Relaxed surfaces of Ca3Al2N4 (P212121)

Miller indices refer to the conventional cell with roughly a = 5.8 Å, b = 10.7 Å, c = 15.9 Å. A slab's termination, or an adsorbate's site, needn't be the most stable one. Unless it was free, the lattice is the bulk crystal's, which may come from another functional.

A (011) slab (32 Al, 48 Ca and 64 N atoms), relaxed in r2SCAN:
144
Lattice="5.809 0 0 0 19.0859 0 0 0 31.7716" pbc="T T F"
Ca 1.919 0.552 7.496
Ca 2.619 5.809 7.556
Ca 1.912 10.387 7.631
Ca 2.45 15.029 7.592
N 2.427 17.387 7.575
N 2.577 8.13 7.652
N 1.82 12.709 7.728
N 1.327 3.839 8.274
Al 5.714 4.88 8.448
Ca 4.498 18.11 8.468
Ca 4.581 8.673 8.629
Ca 5.574 13.236 8.672
N 3.623 1.448 8.767
N 0.145 6.61 9.06
Al 2.86 3.106 9.178
N 4.084 4.579 9.191
Al 1.617 7.893 9.233
Al 1.565 17.379 9.221
Al 2.682 12.61 9.379
N 0.736 19.044 9.547
N 0.168 16.106 9.613
Ca 5.762 2.058 9.731
N 4.101 11.268 9.728
N 3.543 14.229 9.681
N 0.788 9.445 9.782
Al 4.41 6.18 10.259
Al 4.29 15.757 10.352
N 2.91 7.271 10.491
Al 0.008 10.929 10.504
N 3.073 17.238 10.453
N 1.188 12.451 10.593
Ca 2.714 0.61 10.777
Ca 1.438 5.256 10.871
N 2.238 2.989 10.953
Ca 1.565 14.927 11.085
Ca 2.718 9.972 11.262
Ca 5.616 18.038 11.592
Ca 4.503 13.169 11.797
N 5.132 5.939 11.921
Ca 4.223 3.729 12.187
Ca 5.582 8.359 12.159
N 4.208 15.607 12.323
Al 2.976 17.102 12.37
N 0.091 10.792 12.461
Al 1.337 12.282 12.517
N 5.713 1.942 12.634
Al 1.533 2.844 12.635
Ca 2.926 6.873 13.032
N 3.689 18.648 13.048
N 1.278 16.806 13.116
N 0.672 13.862 13.151
N 3.015 11.969 13.284
N 1.602 4.675 13.365
N 3.612 9.017 13.412
Al 5.72 15.538 13.529
Al 4.357 1.147 13.702
Al 0.077 5.798 13.653
Al 4.39 10.723 13.671
N 2.835 2.31 13.961
N 0.729 7.478 14.236
Ca 2.911 14.465 14.204
Ca 1.403 19.083 14.282
Ca 1.523 9.743 14.497
Al 2.876 4.112 14.687
N 4.536 4.969 14.7
Ca 0.22 3.114 15.23
N 5.054 15.508 15.303
Ca 4.134 17.756 15.302
N 5.139 0.88 15.404
Ca 4.637 8.357 15.45
N 5.091 10.831 15.387
Ca 0.185 13.225 15.356
Ca 1.733 6.551 16.322
Ca 3.089 1.683 16.415
N 2.186 4.077 16.385
N 2.235 14.028 16.367
Ca 3.124 11.794 16.542
Ca 1.229 16.238 16.47
N 2.15 18.485 16.469
N 1.632 9.939 17.071
Al 5.78 10.796 17.085
Ca 4.427 5.165 17.275
N 3.633 7.43 17.535
Ca 4.307 14.91 17.49
Ca 0.006 0.442 17.567
N 5.739 12.598 17.811
Al 1.485 4.185 18.101
Al 2.982 9.109 18.119
Al 1.453 13.76 18.069
Al 2.815 18.456 18.243
N 0.708 5.89 18.36
N 4.506 10.233 18.407
N 0.11 2.939 18.488
N 3.576 1.045 18.62
Ca 0.021 8.035 18.739
N 0.784 15.346 18.723
N 4.183 17.188 18.655
Al 4.437 12.064 19.137
N 2.809 12.966 19.137
Al 4.241 2.626 19.255
N 2.996 4.115 19.311
Al 0.072 16.891 19.401
N 1.304 18.386 19.449
Ca 2.677 6.549 19.613
Ca 1.319 11.179 19.584
N 2.228 8.968 19.85
Ca 1.599 1.739 19.974
Ca 2.712 15.955 20.18
Ca 5.623 4.936 20.51
Ca 4.47 19.066 20.687
N 5.143 11.919 20.819
Ca 4.342 9.652 20.9
Ca 5.618 14.298 20.995
N 4.092 2.457 21.178
Al 2.912 3.979 21.267
N 0.006 7.637 21.281
N 0.169 16.756 21.319
Al 1.386 18.237 21.42
Al 1.505 8.727 21.513
N 1.197 3.64 22.044
N 3.693 5.463 21.989
Ca 2.857 12.85 22.04
N 0.638 0.679 22.09
N 3.64 14.95 22.224
N 3.073 17.888 22.158
Al 5.586 2.298 22.392
Al 4.522 7.015 22.539
N 1.18 10.329 22.58
Al 5.764 11.802 22.594
Al 4.47 16.615 22.551
N 3.05 8.298 22.711
N 0.718 13.46 23.004
Ca 2.67 1.672 23.1
Ca 1.676 6.235 23.142
Al 2.81 10.027 23.324
Ca 1.594 15.883 23.304
N 4.231 11.069 23.498
N 4.724 2.198 24.043
Ca 4.816 4.521 24.141
N 5.481 6.778 24.119
Ca 5.523 9.099 24.215
N 5.331 16.607 24.197
Ca 5.354 18.965 24.18
Ca 4.823 14.356 24.276

A (011) slab (32 Al, 48 Ca and 64 N atoms), relaxed in r2SCAN:
144
Lattice="5.809 0 0 0 19.0859 0 0 0 32.3919" pbc="T T F"
Ca 5.51 17.923 7.707
Ca 4.64 13.163 7.759
N 4.843 6.123 7.916
Ca 4.728 3.871 7.981
Ca 5.38 8.415 7.951
N 4.216 15.714 8.215
N 0.119 10.902 8.39
N 0.174 1.616 8.475
Al 2.958 16.975 8.595
Al 1.383 12.173 8.69
Al 1.549 2.728 8.785
Ca 2.788 6.79 8.812
N 0.65 13.806 9.022
N 3.739 18.557 9.036
N 1.22 16.88 9.124
N 3.619 8.968 9.329
N 3.114 12.106 9.268
N 1.281 4.461 9.354
Al 5.731 15.499 9.384
Al 4.48 1.112 9.532
Al 5.733 5.907 9.542
Al 4.378 10.695 9.517
N 3.153 2.451 9.607
Ca 2.886 14.399 10.072
N 0.77 7.44 10.164
Ca 1.443 19.078 10.176
Ca 1.518 9.623 10.27
Al 2.84 4.16 10.538
N 4.401 5.136 10.687
N 5.07 15.474 11.185
N 5.159 0.919 11.289
Ca 0.065 3.271 11.297
Ca 4.613 8.303 11.305
N 5.038 10.793 11.283
Ca 0.116 13.182 11.264
Ca 4.211 17.756 11.32
N 2.149 3.995 12.238
Ca 1.73 6.623 12.222
Ca 3.099 1.69 12.32
N 2.215 14.013 12.259
Ca 1.243 16.201 12.349
Ca 3.069 11.711 12.362
N 2.166 18.502 12.361
N 1.591 9.89 12.976
Al 5.747 10.755 12.964
Ca 4.381 5.246 13.192
Ca 0.052 0.482 13.445
N 3.643 7.427 13.441
Ca 4.294 14.849 13.36
N 5.709 12.595 13.669
Al 1.486 4.182 13.974
Al 2.96 9.086 14.018
Al 1.429 13.728 13.958
Al 2.816 18.452 14.135
N 0.121 2.906 14.315
N 0.698 5.875 14.279
N 4.463 10.245 14.319
N 3.592 1.033 14.522
N 4.167 17.169 14.517
N 0.757 15.321 14.637
Ca 5.8 8.069 14.695
Al 4.414 12.07 14.986
Al 4.271 2.628 15.128
N 2.779 12.987 15.065
N 3.006 4.071 15.158
Al 0.044 16.876 15.274
N 1.295 18.348 15.316
Ca 2.684 6.555 15.529
Ca 1.279 11.12 15.517
N 2.19 8.864 15.709
Ca 1.618 1.783 15.852
Ca 2.692 15.936 16.02
Ca 5.596 4.935 16.372
Ca 4.522 0.002 16.54
N 5.094 12.007 16.683
Ca 4.183 9.751 16.875
Ca 5.589 14.316 16.862
N 4.2 2.523 17.075
Al 2.949 3.995 17.118
N 0.102 16.8 17.234
N 5.683 7.884 17.327
Al 1.366 18.243 17.264
Al 1.51 8.801 17.405
Ca 2.895 12.802 17.697
N 3.662 5.55 17.755
N 0.688 0.752 17.87
N 1.262 3.702 17.875
N 1.559 10.626 18.073
N 3.602 14.996 18.113
N 3.025 17.965 18.077
Al 5.72 2.419 18.257
Al 4.334 7.142 18.434
Al 0.055 11.785 18.373
Al 4.39 16.689 18.418
N 2.805 8.276 18.723
Ca 2.956 1.303 18.947
Ca 1.389 6.022 19.032
N 0.739 13.443 18.951
Ca 1.477 15.625 19.2
Al 2.843 10.116 19.428
N 4.496 10.981 19.416
N 5.071 2.369 20.031
Ca 4.148 4.67 20.043
Ca 0.164 9.16 20.03
Ca 0.194 0.095 20.072
N 5.12 6.858 20.133
Ca 4.635 14.248 20.17
N 5.054 16.876 20.153
N 2.255 0.866 21.103
Ca 1.307 3.115 21.072
Ca 3.021 7.689 21.128
N 2.134 10.077 21.108
Ca 1.708 12.568 21.087
Ca 2.969 17.6 21.095
N 2.165 5.397 21.207
N 1.496 15.735 21.705
Al 5.744 16.711 21.854
Ca 4.422 11.248 22.122
Ca 4.347 1.793 22.216
N 3.675 13.431 22.228
Ca 5.791 6.472 22.32
Al 2.829 14.964 22.85
N 0.249 18.42 22.785
Al 1.575 0.673 22.86
Al 1.474 10.176 22.875
Al 2.827 5.372 23.008
N 4.186 16.409 23.038
N 0.21 8.765 23.123
N 0.714 11.903 23.063
N 4.125 3.991 23.268
N 0.834 2.313 23.356
N 3.554 7.065 23.37
Ca 5.692 14.081 23.58
Al 4.454 18.143 23.606
Al 4.287 8.698 23.702
Al 0.053 3.896 23.796
N 3.079 0.169 23.917
N 3.023 9.968 24.002
N 1.312 5.157 24.177
Ca 2.475 12.456 24.441
Ca 1.823 17 24.411
N 1.938 14.748 24.476
Ca 1.735 7.708 24.633
Ca 2.606 2.948 24.685

A (012) slab (32 Al, 48 Ca and 64 N atoms), relaxed in r2SCAN:
144
Lattice="5.809 0 0 0 26.5651 0 0 0 28.9059" pbc="T T F"
Ca 0.469 3.706 7.646
N 0.823 1.629 8.162
N 2.49 4.6 8.231
N 1.79 21.241 8.393
Al 1.354 26.485 8.379
Ca 3.055 2.353 8.633
Ca 0.016 22.728 8.637
Ca 1.342 19.207 8.759
Ca 4.137 6.05 8.938
Ca 0.132 15.763 8.925
N 0.211 25.223 8.977
N 2.977 26.509 9.267
Ca 1.136 12.368 9.456
N 2.107 16.909 9.452
Al 4.28 25.195 9.597
Al 1.599 5.313 9.692
N 5.064 13.665 9.653
N 3.719 23.47 9.732
N 1.504 7.22 9.845
Al 2.801 21.857 9.793
N 5.69 4.576 9.944
Al 0.309 8.546 10.01
N 0.671 10.317 10.067
Ca 5.578 1.183 10.228
Ca 4.319 10.866 10.549
Ca 3.119 14.995 10.49
Ca 4.206 18.292 10.574
N 4.09 20.68 10.738
Ca 1.699 24.594 10.657
N 4.521 8.105 10.833
Al 2.931 0.621 11.096
N 3.637 2.346 11.084
N 1.288 22.19 11.062
Al 4.339 4.069 11.208
N 2.875 5.338 11.176
Al 2.854 7.283 11.181
Al 1.36 17.328 11.168
Al 5.7 14.171 11.334
N 5.61 16.167 11.271
N 0.707 19.047 11.28
Al 0.031 20.787 11.376
N 1.606 13.459 11.605
N 4.233 25.861 11.589
Ca 4.56 23.326 11.893
N 1.301 0.65 12.018
Ca 0.232 6.337 12.009
Ca 1.426 3.144 12.2
Ca 1.68 10.122 12.171
N 2.748 16.931 12.431
Ca 2.6 20.294 12.449
N 2.188 7.822 12.811
N 3.684 11.226 12.806
N 4.473 14.192 12.797
Al 4.399 16.126 12.78
Al 5.748 26.113 12.771
N 5.15 4.304 12.92
Al 2.979 12.976 12.853
Al 1.369 22.748 12.902
N 0.71 24.431 12.974
Ca 4.442 8.962 13.4
N 0.169 21.296 13.353
Ca 4.126 2.202 13.591
Ca 3.117 5.448 13.633
Ca 1.275 15.383 13.57
Ca 5.61 18.937 13.744
N 3.035 22.7 13.763
Ca 2.932 25.377 13.765
Ca 5.756 12.22 13.896
N 0.69 10.099 14.275
N 2.17 3.326 14.445
N 5.099 16.672 14.374
Al 4.416 21.62 14.447
N 5.075 0.099 14.461
Al 1.511 8.37 14.459
N 2.194 13.317 14.532
N 3.595 19.891 14.631
Ca 2.852 17.77 15.01
Ca 0.027 4.612 15.141
N 0.13 7.29 15.143
Ca 2.705 11.053 15.162
Ca 1.221 1.223 15.315
Ca 4.18 14.607 15.336
Ca 0.212 24.541 15.273
Ca 1.538 21.028 15.506
N 3.073 8.694 15.553
N 3.614 5.558 15.932
Al 4.273 7.242 16.003
N 2.246 25.686 15.986
Al 2.844 3.876 16.135
Al 1.494 13.863 16.126
N 1.568 15.798 16.108
Al 0.075 17.014 16.052
N 0.779 18.764 16.1
N 5.092 22.168 16.095
Ca 5.504 9.695 16.457
N 5.652 13.059 16.475
Ca 4.331 0.28 16.706
Ca 4.585 19.868 16.735
N 4.205 2.775 16.888
Ca 3.137 23.653 16.897
Ca 1.656 6.663 17.013
N 1.329 4.129 17.317
N 4.51 16.531 17.301
Al 2.936 9.203 17.53
N 3.611 10.943 17.626
N 2.706 13.823 17.635
Al 2.795 15.819 17.572
Al 4.264 12.662 17.738
Al 5.759 22.706 17.725
N 5.779 24.652 17.73
Al 1.435 25.921 17.698
N 0.732 1.079 17.822
Al 0.026 2.804 17.809
N 4.193 7.8 17.843
N 1.616 21.885 18.073
Ca 4.604 5.396 18.249
N 1.186 9.309 18.168
Ca 1.301 11.698 18.332
Ca 0.214 14.994 18.416
Ca 1.414 19.123 18.357
Ca 2.674 2.241 18.678
N 3.575 19.673 18.839
Al 3.214 21.444 18.896
N 2.785 25.414 18.962
Al 5.705 8.133 19.113
N 4.408 22.769 19.061
N 0.814 6.52 19.174
Al 4.504 24.677 19.213
Al 1.376 4.795 19.309
N 2.16 16.325 19.253
N 5.011 13.081 19.454
Ca 4.04 17.622 19.45
N 0.072 3.48 19.639
N 3.116 4.767 19.929
Ca 3.037 14.226 19.981
Ca 1.232 23.939 19.967
Ca 4.247 10.783 20.147
Ca 0.151 1.072 20.273
Ca 2.921 7.262 20.269
Al 4.259 3.504 20.527
N 4.695 8.749 20.513
N 3.728 1.795 20.744
N 5.395 25.389 20.675
Ca 3.374 26.283 21.26

A (101) slab (32 Al, 48 Ca and 64 N atoms), relaxed in r2SCAN with the first 53 atoms held:
144
Lattice="10.6682 0 0 0 16.8584 0 0 0 27.3746" pbc="T T F"
N 3.559 1.364 11.571
N 9.319 3.825 11.554
N 9.465 8.002 11.591
N 9.31 12.119 11.564
Ca 10.569 1.688 11.772
Al 2.599 6.86 11.839
Al 5.529 10.925 11.82
Al 5.139 2.466 11.901
N 0.278 14.61 11.867
N 6.537 1.334 12.237
Ca 2.519 15.813 12.178
Al 0.095 4.556 12.538
Al 8.005 8.63 12.538
Al 7.998 0.243 12.553
Al 10.573 12.93 12.687
N 1.358 3.211 12.869
N 6.773 7.225 12.868
Ca 5.222 5.514 12.987
N 1.349 11.737 12.964
Ca 5.447 13.952 12.963
Ca 2.815 9.855 13.085
Al 2.735 2.045 13.166
Ca 7.91 3.093 13.371
N 7.554 15.456 13.389
N 4.314 3.153 13.502
Ca 0.3 7.527 13.485
Ca 7.816 11.537 13.464
N 3.114 6.936 13.635
N 5.056 10.974 13.627
N 9.229 1.101 13.714
Ca 10.368 15.809 13.886
Ca 5.034 0.471 13.989
N 10.391 5.307 14.249
N 8.449 9.344 14.24
N 3.895 15.179 14.161
Ca 2.482 4.743 14.411
Ca 5.634 8.753 14.39
N 9.648 13.127 14.373
N 2.22 0.824 14.486
Ca 2.576 13.187 14.505
Al 8.07 14.235 14.71
Ca 8.149 6.425 14.79
Ca 0.112 2.329 14.912
N 6.683 4.544 14.912
Ca 10.556 10.767 14.888
N 1.439 9.055 15.008
N 6.692 13.069 15.006
Al 5.239 3.35 15.189
Al 2.67 7.65 15.338
Al 5.43 11.724 15.338
Al 2.664 16.037 15.322
N 1.203 14.946 15.638
Ca 7.853 0.467 15.697
Ca 5.702 16 7.744
Ca 7.617 13.523 8.108
N 5.153 13.5 8.176
Ca 5.358 2.22 8.357
Ca 0.111 0.901 8.485
N 7.296 0.896 8.457
N 4.019 0.405 8.703
Ca 5.385 11.316 8.738
N 8.028 11.269 8.81
Ca 2.922 15.129 8.895
N 9.522 14.918 8.969
Ca 10.25 12.443 9.222
Al 8.15 16.3 9.341
N 1.433 2.598 9.435
Ca 8.072 8.781 9.389
Ca 0.038 4.344 9.618
N 6.713 6.686 9.609
N 1.356 11.102 9.69
N 6.759 15.169 9.739
Al 2.636 1.108 9.843
Al 5.433 5.421 9.996
Al 5.448 13.89 9.986
N 1.379 16.596 9.955
Al 2.506 9.814 10.142
Ca 7.761 2.31 10.331
N 5.583 3.606 10.416
Al 10.548 15.647 10.41
Al 7.812 11.471 10.621
Al 0.299 7.413 10.748
N 4.16 10.262 10.712
Ca 5.283 16.681 10.725
N 9.046 0.079 10.881
Ca 2.8 3.933 10.927
N 4.011 6.084 10.934
N 3.987 14.551 10.918
Ca 5.381 8.08 10.964
N 6.272 12.515 11.079
Ca 2.592 12.551 11.084
N 1.767 8.465 11.2
Ca 8.136 5.975 11.292
N 0.983 5.814 11.378
N 7.117 9.882 11.434
Ca 8.27 14.319 11.398
Ca 0.02 10.293 11.485
N 5.71 1.685 15.904
Al 10.504 13.725 15.963
Al 0.149 5.327 16.057
Al 8.006 9.424 16.067
Ca 5.22 14.596 16.216
N 3.934 4.183 16.34
N 6.373 10.411 16.334
N 3.958 12.474 16.275
Ca 2.943 2.046 16.418
N 1.743 6.394 16.416
N 8.915 14.705 16.41
Ca 5.338 5.98 16.46
N 4.129 8.232 16.503
N 0.981 3.742 16.657
N 7.139 7.808 16.705
Ca 2.799 10.398 16.675
Ca 7.835 3.608 16.926
Ca 0.048 8.17 16.886
Ca 8.004 12.219 16.93
N 9.387 1.686 17
N 9.331 10.212 16.996
N 0.626 12.34 16.97
N 3.572 16.258 17.035
N 9.469 6 17.136
Al 5.701 8.903 17.056
Al 2.429 4.818 17.267
Al 5.33 0.583 17.409
N 6.587 16.147 17.423
Ca 0.107 16.441 17.43
Ca 2.435 13.703 17.506
Al 7.826 6.426 17.737
Al 0.172 10.789 17.835
Al 0.148 2.509 17.854
Al 8.133 15.453 17.929
N 6.648 5.185 18.228
N 1.505 1.259 18.274
N 1.361 9.47 18.283
Al 3.055 0.413 18.476
Ca 2.704 7.522 18.485
N 4.43 1.553 18.771
Ca 4.806 3.896 18.787
N 2.572 5.024 19.089
Ca 0.021 5.241 19.153
N 9.293 16.01 19.155
Ca 8.835 1.295 19.451
N 10.364 3.135 19.548
Ca 1.915 2.82 20.006

A (100) slab (32 Al, 48 Ca and 64 N atoms), relaxed in r2SCAN:
144
Lattice="10.6682 0 0 0 15.8259 0 0 0 28.1643" pbc="T T F"
N 1.212 12.993 7.657
Ca 8.866 1.228 8.089
Ca 1.751 15.134 8.067
Ca 8.025 10.608 8.305
Al 2.438 12.168 8.626
Al 7.591 14.164 8.614
N 0.387 1.249 8.678
N 6.159 15.241 8.736
N 6.768 8.885 9.103
N 9.117 14.932 9.122
Ca 4.081 4.793 9.246
N 4.036 12.675 9.219
Ca 10.449 13.008 9.385
N 7.181 12.579 9.495
Ca 5.872 1.55 9.643
N 8.018 2.859 9.704
Al 5.269 13.902 9.673
Ca 0.257 3.163 9.756
Ca 0.203 6.748 9.806
Ca 5.363 10.831 9.799
Al 5.437 7.923 9.901
Al 10.501 0.071 10.012
Al 0.351 10.087 10.025
N 1.879 5.194 10.139
N 1.715 11.252 10.128
N 9.383 10.76 10.213
N 3.994 2.878 10.392
N 4.076 8.935 10.533
N 1.237 14.792 10.5
N 5.37 6.289 10.785
Ca 7.582 5.039 10.939
N 1.04 8.688 10.972
Ca 8.15 8.852 10.955
Al 2.694 9.954 11.109
Al 7.985 11.82 11.101
Ca 2.696 0.911 11.154
Ca 7.735 14.916 11.161
Al 8.272 2.017 11.336
Al 2.638 3.876 11.341
Ca 2.76 13.259 11.275
Ca 2.841 7.008 11.354
N 5.034 14.347 11.487
N 9.639 0.683 11.599
N 9.368 6.82 11.62
N 6.717 1.092 11.93
N 1.298 2.792 11.938
N 6.784 10.645 11.909
Ca 5.235 2.837 12.404
Al 0.073 7.926 12.5
N 8.592 12.995 12.467
Al 5.058 5.77 12.62
Ca 0.326 11.258 12.562
Al 10.574 1.921 12.7
N 9.023 3.078 12.721
Ca 10.564 4.965 12.668
Ca 5.201 9.185 12.739
Ca 10.592 14.578 12.655
Al 5.428 15.711 12.715
N 3.179 10.628 12.796
N 3.537 4.6 12.856
Ca 5.56 12.548 12.868
N 6.552 4.864 13.196
N 1.324 6.818 13.314
N 3.999 0.89 13.384
N 1.501 13.12 13.423
N 10.254 9.247 13.727
Ca 7.907 6.902 13.764
Ca 8.211 0.896 13.921
N 4.278 7.002 13.917
Al 7.98 3.955 14.006
Al 2.679 5.808 14.035
Ca 8.118 10.472 14.032
Ca 2.551 2.559 14.133
Al 7.989 13.721 14.13
Ca 2.458 8.809 14.244
Al 2.688 11.868 14.158
N 6.39 14.915 14.247
N 0.414 1.334 14.437
Ca 2.761 14.815 14.4
N 9.167 5.207 14.741
N 6.67 8.803 14.78
N 9.344 14.731 14.851
N 4.116 12.777 14.968
Ca 5.108 4.635 15.297
N 7.131 12.513 15.308
Ca 5.467 1.272 15.425
N 7.489 2.715 15.368
Al 5.24 7.798 15.449
N 1.645 10.991 15.443
Ca 0.076 6.665 15.509
Al 0.094 9.834 15.464
Ca 0.104 12.878 15.497
Al 5.61 13.683 15.544
Ca 10.342 3.345 15.602
Al 10.595 0.014 15.664
N 2.076 5.082 15.698
Ca 5.434 10.75 15.76
N 3.951 9.004 16.234
N 9.371 10.705 16.226
N 3.884 2.732 16.255
N 1.3 14.733 16.544
N 1.029 8.596 16.566
N 5.634 6.434 16.677
Al 2.396 9.93 16.828
Al 8.031 11.789 16.823
Ca 7.828 14.921 16.81
Ca 7.909 5.346 16.89
Ca 2.934 7.003 17.003
Ca 7.972 8.824 17.01
Al 7.974 2.041 17.056
Al 2.683 3.907 17.063
N 9.629 0.775 17.192
Ca 2.519 0.939 17.209
Ca 3.086 12.952 17.225
N 5.298 14.202 17.379
N 6.592 1.022 17.632
N 9.431 6.879 17.665
N 6.674 10.791 17.772
N 1.285 2.847 17.951
N 8.953 3.339 18.036
N 8.79 13.107 18.026
Al 10.317 2.174 18.139
Al 0.167 7.984 18.152
Al 5.232 0.01 18.263
Ca 5.305 2.918 18.365
Ca 10.412 11.076 18.408
Ca 10.465 14.661 18.358
Al 5.399 5.99 18.492
Ca 4.796 9.463 18.522
N 2.65 10.772 18.46
N 3.487 4.666 18.669
Ca 0.219 5.095 18.779
N 6.632 4.762 18.945
Ca 6.587 12.706 18.918
N 1.551 7.019 19.043
N 3.9 0.972 19.062
N 4.509 7.328 19.428
Al 8.23 4.255 19.538
N 10.281 9.162 19.486
Al 3.077 6.251 19.551
Ca 2.643 2.695 19.86
Ca 8.917 7.221 20.097
Ca 1.802 9.141 20.076
N 9.456 5.08 20.507
